Relaxed crystal structures

Zn2Sc2S5 (I4/mmm), relaxed in r2SCAN+rVV10:
{"group": "I4/mmm", "cell": {"a": 3.663, "c": 25.357}, "sites": [["Zn", "4e", 0, 0, 0.2972], ["Sc", "4e", 0, 0, 0.0916], ["S", "2a", 0, 0, 0], ["S", "4e", 0, 0, 0.2012], ["S", "4e", 0, 0, 0.3939]]}

Zn2Sc2S5 (P-3m1), relaxed in r2SCAN+rVV10:
{"group": "P-3m1", "cell": {"a": 3.801, "c": 15.062}, "sites": [["S", "1a", 0, 0, 0], ["Sc", "2d", "1/3", "2/3", 0.1116], ["S", "2d", "2/3", "1/3", 0.1889], ["Zn", "2d", "2/3", "1/3", 0.4331], ["S", "2d", "1/3", "2/3", 0.3954]]}

Zn2Sc2S5 (R-3m), relaxed in r2SCAN+rVV10:
{"group": "R-3m", "cell": {"a": 3.803, "c": 46.238}, "sites": [["S", "3a", 0, 0, 0], ["Sc", "6c", 0, 0, 0.7029], ["S", "6c", 0, 0, 0.3947], ["Zn", "6c", 0, 0, 0.4589], ["S", "6c", 0, 0, 0.7974]]}

Zn2Sc2S5 (C2/m), relaxed in r2SCAN+rVV10:
{"group": "C2/m", "cell": {"a": 12.283, "b": 3.745, "c": 9.3, "beta": 121.26}, "sites": [["S", "2a", 0, 0, 0], ["Sc", "4i", 0.5904, 0, 0.8961], ["S", "4i", 0.8072, 0, 0.1805], ["S", "4i", 0.6061, 0, 0.4018], ["Zn", "4i", 0.8125, 0, 0.4297]]}

Zn2Sc2S5 (Cm), relaxed in r2SCAN+rVV10:
{"group": "Cm", "cell": {"a": 6.465, "b": 11.188, "c": 30.316, "beta": 90.01}, "sites": [["S", "2a", 0, 0, 0], ["S", "4b", 0.0102, 0.3364, -0.0001], ["Sc", "2a", 0.6712, 0, 0.0504], ["S", "2a", 0.3507, 0, 0.1001], ["S", "4b", 0.3348, 0.3385, 0.1009], ["Sc", "2a", 0.0061, 0, 0.1479], ["Sc", "4b", 0.0064, 0.3325, 0.1479], ["S", "2a", 0.6621, 0, 0.1958], ["S", "4b", 0.678, 0.3382, 0.1949], ["Sc", "2a", 0.3399, 0, 0.2454], ["S", "2a", 0.0175, 0, 0.2951], ["S", "4b", 0.0017, 0.3382, 0.296], ["Sc", "2a", 0.6737, 0, 0.3429], ["Sc", "4b", 0.6732, 0.3325, 0.3429], ["S", "2a", 0.3293, 0, 0.3908], ["S", "4b", 0.3447, 0.3384, 0.39], ["Sc", "2a", 0.0084, 0, 0.4404], ["S", "2a", 0.6838, 0, 0.4907], ["S", "4b", 0.6681, 0.3382, 0.4907], ["Sc", "2a", 0.3411, 0, 0.5381], ["Sc", "4b", 0.3396, 0.3331, 0.5381], ["S", "2a", 0.0071, 0, 0.5845], ["S", "4b", 0.0067, 0.3333, 0.584], ["Zn", "2a", 0.0068, 0, 0.6605], ["Zn", "4b", 0.0065, 0.3333, 0.6605], ["S", "2a", 0.3402, 0, 0.6874], ["S", "4b", 0.3396, 0.3334, 0.6874], ["Zn", "2a", 0.341, 0, 0.7638], ["Zn", "4b", 0.3393, 0.3337, 0.7638], ["S", "2a", 0.6732, 0, 0.7914], ["S", "4b", 0.6731, 0.3334, 0.7905], ["Zn", "2a", 0.6732, 0, 0.8683], ["Zn", "4b", 0.6733, 0.3334, 0.8669], ["S", "2a", 0.3379, 0, 0.8944], ["S", "4b", 0.3412, 0.3322, 0.8943], ["Zn", "2a", 0.3375, 0, 0.9707], ["Zn", "4b", 0.3411, 0.3326, 0.9705]]}

Zn2Sc2S5 (C2/c), relaxed in r2SCAN+rVV10:
{"group": "C2/c", "cell": {"a": 18.413, "b": 6.494, "c": 9.477, "beta": 140.05}, "sites": [["S", "4e", 0, 0.6209, 0.25], ["S", "8f", 0.1053, 0.1556, 0.2639], ["S", "8f", 0.2941, 0.1699, 0.2268], ["Sc", "8f", 0.2976, -0.0151, -0.016], ["Zn", "8f", 0.0386, 0.8072, 0.1095]]}

Zn2Sc2S5 (P21/c), relaxed in r2SCAN+rVV10:
{"group": "P2_1/c", "cell": {"a": 3.649, "b": 15.929, "c": 6.442, "beta": 109.45}, "sites": [["S", "2a", 0, 0, 0], ["Sc", "4e", 0.639, 0.9463, 0.2643], ["S", "4e", 0.7192, 0.0916, 0.4611], ["S", "4e", 0.3495, 0.2007, 0.9139], ["Zn", "4e", 0.7518, 0.2203, 0.2839]]}

Zn2Sc2S5 (Cc), relaxed in r2SCAN+rVV10:
{"group": "Cc", "cell": {"a": 7.466, "b": 37.694, "c": 6.44, "beta": 125.35}, "sites": [["Zn", "4a", 0, 0.0256, 0], ["Zn", "4a", 0.0027, 0.4295, 0.9755], ["Zn", "4a", 0.0178, 0.4725, 0.4873], ["Zn", "4a", 0.0232, 0.0786, 0.5277], ["Sc", "4a", 0.1691, 0.3219, 0.8149], ["Sc", "4a", 0.1706, 0.2737, 0.3145], ["Sc", "4a", 0.1715, 0.3699, 0.3155], ["Sc", "4a", 0.1734, 0.1762, 0.3149], ["S", "4a", 0.3794, 0.0226, 0.2272], ["S", "4a", 0.3839, 0.4224, 0.2684], ["S", "4a", 0.3934, 0.4728, 0.7716], ["S", "4a", 0.4026, 0.079, 0.7572], ["S", "4a", 0.408, 0.369, 0.7959], ["S", "4a", 0.4099, 0.3224, 0.3101], ["S", "4a", 0.42, 0.2244, 0.3251], ["S", "4a", 0.4218, 0.2758, 0.8014], ["S", "4a", 0.4264, 0.1305, 0.318], ["S", "4a", 0.431, 0.1777, 0.8164]]}

Zn2Sc2S5 (Cc), relaxed in r2SCAN+rVV10:
{"group": "Cc", "cell": {"a": 7.472, "b": 75.017, "c": 6.437, "beta": 125.38}, "sites": [["Zn", "4a", 0.009, 0.0128, 0.994], ["Zn", "4a", 0.5123, 0.0131, 0.9907], ["S", "4a", 0.3872, 0.0124, 0.2439], ["S", "4a", 0.8901, 0.0132, 0.2538], ["Zn", "4a", 0.0138, 0.0389, 0.5], ["Zn", "4a", 0.5084, 0.0379, 0.4864], ["S", "4a", 0.3923, 0.0388, 0.7479], ["S", "4a", 0.8855, 0.0385, 0.7508], ["Zn", "4a", -0.0021, 0.0645, -0.0085], ["Zn", "4a", 0.5215, 0.0647, 0.9895], ["S", "4a", 0.3768, 0.0629, 0.2242], ["S", "4a", 0.8982, 0.0652, 0.2692], ["Zn", "4a", 0.0268, 0.091, 0.5262], ["Zn", "4a", 0.502, 0.0869, 0.4729], ["S", "4a", 0.4061, 0.0908, 0.7592], ["S", "4a", 0.8832, 0.0907, 0.7625], ["Sc", "4a", 0.6714, 0.1168, 0.8139], ["S", "4a", 0.4252, 0.117, 0.3159], ["S", "4a", 0.9085, 0.1173, 0.2945], ["Sc", "4a", 0.173, 0.14, 0.3134], ["Sc", "4a", 0.6686, 0.1409, 0.3132], ["S", "4a", 0.4309, 0.1407, 0.8149], ["S", "4a", 0.9094, 0.1407, 0.8083], ["Sc", "4a", 0.6706, 0.1651, 0.8128], ["S", "4a", 0.4196, 0.1642, 0.3236], ["S", "4a", 0.9211, 0.1641, 0.2996], ["Sc", "4a", 0.1693, 0.1891, 0.312], ["S", "4a", 0.4189, 0.1899, 0.8005], ["S", "4a", 0.921, 0.1899, 0.8231], ["Sc", "4a", 0.1698, 0.2135, 0.8122], ["Sc", "4a", 0.6698, 0.2136, 0.8118], ["S", "4a", 0.4065, 0.2135, 0.3049], ["S", "4a", 0.9331, 0.2135, 0.3188], ["Sc", "4a", 0.1698, 0.2379, 0.3119], ["S", "4a", 0.4187, 0.2372, 0.8001], ["S", "4a", 0.9212, 0.2372, 0.8236]]}
